Relaxed structures: Fm-3m SnTe(100) on I4/mmm CaO2(001)

5 cells of SnTe(100) on 9 of CaO2(001), with [031] along [100]; the film is strained by −2.0% and −2.0% in the plane and +0.3% along its normal. The learned potential PET-MAD placed the film on the substrate, for up to three pairs of terminations. DFT then relaxed up to 6 Å on each side of the interface, with the rest of the substrate held and the rest of the film rigid, and the same atoms of each slab alone.

The interface (54 Ca, 108 O, 35 Sn and 35 Te atoms), relaxed in r2SCAN+rVV10:
232
Lattice="9.8194 0 0 0 9.8194 0 0 0 53.76" pbc="T T F"
O 3.271 3.264 6.845
O 6.544 3.264 6.845
O 9.817 3.264 6.845
O 3.271 6.537 6.845
O 6.544 6.537 6.845
O 9.817 6.537 6.845
O 3.271 9.81 6.845
O 6.544 9.81 6.845
O 9.817 9.81 6.845
Ca 1.634 1.629 7.667
Ca 4.907 1.629 7.667
Ca 8.18 1.629 7.667
Ca 1.634 4.902 7.667
Ca 4.907 4.902 7.667
Ca 8.18 4.902 7.667
Ca 1.634 8.175 7.667
Ca 4.907 8.175 7.667
Ca 8.18 8.175 7.667
O 0 3.267 8.354
O 3.273 3.267 8.354
O 6.546 3.267 8.354
O 0 6.54 8.354
O 3.273 6.54 8.354
O 6.546 6.54 8.354
O 0 9.813 8.354
O 3.273 9.813 8.354
O 6.546 9.813 8.354
O 1.622 1.641 10.207
O 4.895 1.641 10.207
O 8.168 1.641 10.207
O 1.622 4.914 10.207
O 4.895 4.914 10.207
O 8.168 4.914 10.207
O 1.622 8.188 10.207
O 4.895 8.188 10.207
O 8.168 8.188 10.207
Ca 3.264 0.001 10.968
Ca 6.537 0.001 10.968
Ca 9.81 0.001 10.968
Ca 3.264 3.274 10.968
Ca 6.537 3.274 10.968
Ca 9.81 3.274 10.968
Ca 3.264 6.547 10.968
Ca 6.537 6.547 10.968
Ca 9.81 6.547 10.968
O 1.637 1.637 11.704
O 4.91 1.637 11.704
O 8.183 1.637 11.704
O 1.637 4.91 11.704
O 4.91 4.91 11.704
O 8.183 4.91 11.704
O 1.637 8.183 11.704
O 4.91 8.183 11.704
O 8.183 8.183 11.704
O 0 0 13.517
O 3.273 0 13.517
O 6.546 0 13.517
O 0 3.273 13.517
O 3.273 3.273 13.517
O 6.546 3.273 13.517
O 0 6.546 13.517
O 3.273 6.546 13.517
O 6.546 6.546 13.517
Ca 1.637 1.637 14.269
Ca 4.91 1.637 14.269
Ca 8.183 1.637 14.269
Ca 1.637 4.91 14.269
Ca 4.91 4.91 14.269
Ca 8.183 4.91 14.269
Ca 1.637 8.183 14.269
Ca 4.91 8.183 14.269
Ca 8.183 8.183 14.269
O 0 0 15.021
O 3.273 0 15.021
O 6.546 0 15.021
O 0 3.273 15.021
O 3.273 3.273 15.021
O 6.546 3.273 15.021
O 0 6.546 15.021
O 3.273 6.546 15.021
O 6.546 6.546 15.021
O 1.637 1.637 16.834
O 4.91 1.637 16.834
O 8.183 1.637 16.834
O 1.637 4.91 16.834
O 4.91 4.91 16.834
O 8.183 4.91 16.834
O 1.637 8.183 16.834
O 4.91 8.183 16.834
O 8.183 8.183 16.834
Ca 0 0 17.586
Ca 3.273 0 17.586
Ca 6.546 0 17.586
Ca 0 3.273 17.586
Ca 3.273 3.273 17.586
Ca 6.546 3.273 17.586
Ca 0 6.546 17.586
Ca 3.273 6.546 17.586
Ca 6.546 6.546 17.586
O 1.637 1.637 18.338
O 4.91 1.637 18.338
O 8.183 1.637 18.338
O 1.637 4.91 18.338
O 4.91 4.91 18.338
O 8.183 4.91 18.338
O 1.637 8.183 18.338
O 4.91 8.183 18.338
O 8.183 8.183 18.338
O 0 0 20.151
O 3.273 0 20.151
O 6.546 0 20.151
O 0 3.273 20.151
O 3.273 3.273 20.151
O 6.546 3.273 20.151
O 0 6.546 20.151
O 3.273 6.546 20.151
O 6.546 6.546 20.151
Ca 4.905 1.633 20.746
Ca 8.188 4.903 20.828
Ca 1.624 8.162 20.847
Ca 1.647 1.644 20.895
Ca 8.169 1.611 20.888
Ca 4.89 4.888 20.935
Ca 4.901 8.169 20.909
Ca 8.171 8.175 20.889
Ca 1.622 4.899 21.189
O 3.31 0.014 21.643
O 3.33 3.181 21.65
O 6.516 3.207 21.643
O 9.736 3.198 21.624
O 6.545 6.507 21.638
O 3.283 6.582 21.643
O 9.737 6.578 21.64
O 0.004 9.795 21.637
O 6.51 9.813 21.646
O 8.097 1.585 23.435
O 1.52 4.875 23.439
O 4.842 4.958 23.446
O 1.591 1.554 23.458
O 8.117 4.886 23.525
O 8.222 8.134 23.514
O 1.628 8.179 23.475
O 4.965 8.244 23.464
Ca 0 3.25 23.942
O 4.761 1.725 24.015
Ca 6.546 6.545 24.072
Ca 3.234 6.558 24.13
Ca 3.209 9.802 24.113
Ca 9.789 9.794 24.085
Ca 6.571 3.256 24.158
Ca 0.068 6.471 24.183
Ca 6.566 9.787 24.22
Ca 3.134 3.535 24.334
O 8.283 1.626 24.928
O 5.154 4.872 24.919
O 1.693 1.723 24.953
O 8.351 4.854 25.016
O 4.854 8.191 24.967
O 8.119 8.175 25.018
O 1.573 8.26 24.98
O 5.292 1.562 25.42
O 2.468 5.261 25.816
Sn 4.668 1.565 27.605
Sn 2.646 5.479 27.727
Te 7.562 0.569 27.863
Te 1.668 2.531 27.912
Sn 8.541 3.545 27.895
Te 5.584 4.498 27.889
Te 9.532 6.465 27.883
Sn 6.615 7.473 27.927
Te 3.63 8.412 27.852
Sn 0.729 9.427 27.942
Sn 7.524 0.573 30.88
Sn 1.714 2.562 30.891
Sn 5.568 4.463 30.871
Sn 9.567 6.448 30.893
Sn 3.635 8.424 30.857
Te 4.605 1.536 31.04
Te 8.538 3.514 30.969
Te 6.586 7.422 30.971
Te 0.688 9.418 30.975
Te 2.66 5.481 31.146
Te 7.572 0.573 34.207
Sn 4.626 1.555 34.207
Te 1.68 2.537 34.207
Sn 8.554 3.519 34.207
Te 5.608 4.501 34.207
Sn 2.662 5.483 34.207
Te 9.536 6.465 34.207
Sn 6.59 7.447 34.207
Te 3.644 8.429 34.207
Sn 0.698 9.411 34.207
Sn 7.572 0.573 37.385
Te 4.626 1.555 37.385
Sn 1.68 2.537 37.385
Te 8.554 3.519 37.385
Sn 5.608 4.501 37.385
Te 2.662 5.483 37.385
Sn 9.536 6.465 37.385
Te 6.59 7.447 37.385
Sn 3.644 8.429 37.385
Te 0.698 9.411 37.385
Te 7.572 0.573 40.564
Sn 4.626 1.555 40.564
Te 1.68 2.537 40.564
Sn 8.554 3.519 40.564
Te 5.608 4.501 40.564
Sn 2.662 5.483 40.564
Te 9.536 6.465 40.564
Sn 6.59 7.447 40.564
Te 3.644 8.429 40.564
Sn 0.698 9.411 40.564
Sn 7.564 0.575 43.85
Te 4.614 1.55 43.787
Sn 1.672 2.539 43.85
Te 8.542 3.514 43.787
Sn 5.6 4.503 43.85
Te 2.65 5.478 43.787
Sn 9.528 6.466 43.85
Te 6.578 7.441 43.787
Sn 3.636 8.43 43.85
Te 0.686 9.405 43.787
Sn 4.628 1.559 46.785
Sn 8.556 3.523 46.785
Sn 2.664 5.487 46.785
Sn 6.592 7.451 46.785
Sn 0.7 9.415 46.785
Te 7.567 0.565 46.909
Te 1.676 2.529 46.909
Te 5.603 4.493 46.909
Te 9.531 6.457 46.909
Te 3.639 8.421 46.909

The strained slab of Fm-3m SnTe(100) alone (35 Sn and 35 Te atoms), relaxed in r2SCAN+rVV10:
70
Lattice="9.8194 0 0 0 9.8194 0 0 0 33.6" pbc="T T F"
Te 7.563 0.581 7.284
Te 1.676 2.544 7.282
Te 5.603 4.507 7.28
Te 9.526 6.472 7.281
Te 3.634 8.438 7.281
Sn 4.643 1.588 7.404
Sn 8.575 3.549 7.407
Sn 2.68 5.515 7.404
Sn 6.605 7.479 7.407
Sn 0.713 9.444 7.406
Sn 7.57 0.587 10.338
Sn 1.679 2.552 10.336
Sn 5.607 4.515 10.335
Sn 9.534 6.479 10.336
Sn 3.643 8.444 10.336
Te 4.62 1.563 10.397
Te 8.55 3.525 10.402
Te 2.657 5.49 10.399
Te 6.584 7.452 10.402
Te 0.692 9.418 10.402
Te 7.577 0.589 13.617
Sn 4.631 1.571 13.617
Te 1.685 2.553 13.617
Sn 8.559 3.535 13.617
Te 5.613 4.517 13.617
Sn 2.667 5.499 13.617
Te 9.541 6.481 13.617
Sn 6.595 7.463 13.617
Te 3.649 8.444 13.617
Sn 0.703 9.427 13.617
Sn 7.577 0.589 16.796
Te 4.631 1.571 16.796
Sn 1.685 2.553 16.796
Te 8.559 3.535 16.796
Sn 5.613 4.517 16.796
Te 2.667 5.499 16.796
Sn 9.541 6.481 16.796
Te 6.595 7.463 16.796
Sn 3.649 8.444 16.796
Te 0.703 9.427 16.796
Te 7.577 0.589 19.974
Sn 4.631 1.571 19.974
Te 1.685 2.553 19.974
Sn 8.559 3.535 19.974
Te 5.613 4.517 19.974
Sn 2.667 5.499 19.974
Te 9.541 6.481 19.974
Sn 6.595 7.463 19.974
Te 3.649 8.444 19.974
Sn 0.703 9.427 19.974
Te 4.619 1.566 23.197
Te 8.547 3.53 23.197
Te 2.655 5.493 23.197
Te 6.583 7.457 23.197
Te 0.691 9.421 23.197
Sn 7.569 0.591 23.26
Sn 1.677 2.554 23.26
Sn 5.605 4.518 23.26
Sn 9.533 6.482 23.26
Sn 3.641 8.446 23.26
Sn 4.633 1.575 26.195
Sn 8.561 3.539 26.195
Sn 2.669 5.503 26.195
Sn 6.597 7.466 26.195
Sn 0.705 9.43 26.195
Te 7.572 0.581 26.32
Te 1.681 2.545 26.32
Te 5.608 4.509 26.32
Te 9.536 6.473 26.32
Te 3.644 8.436 26.32
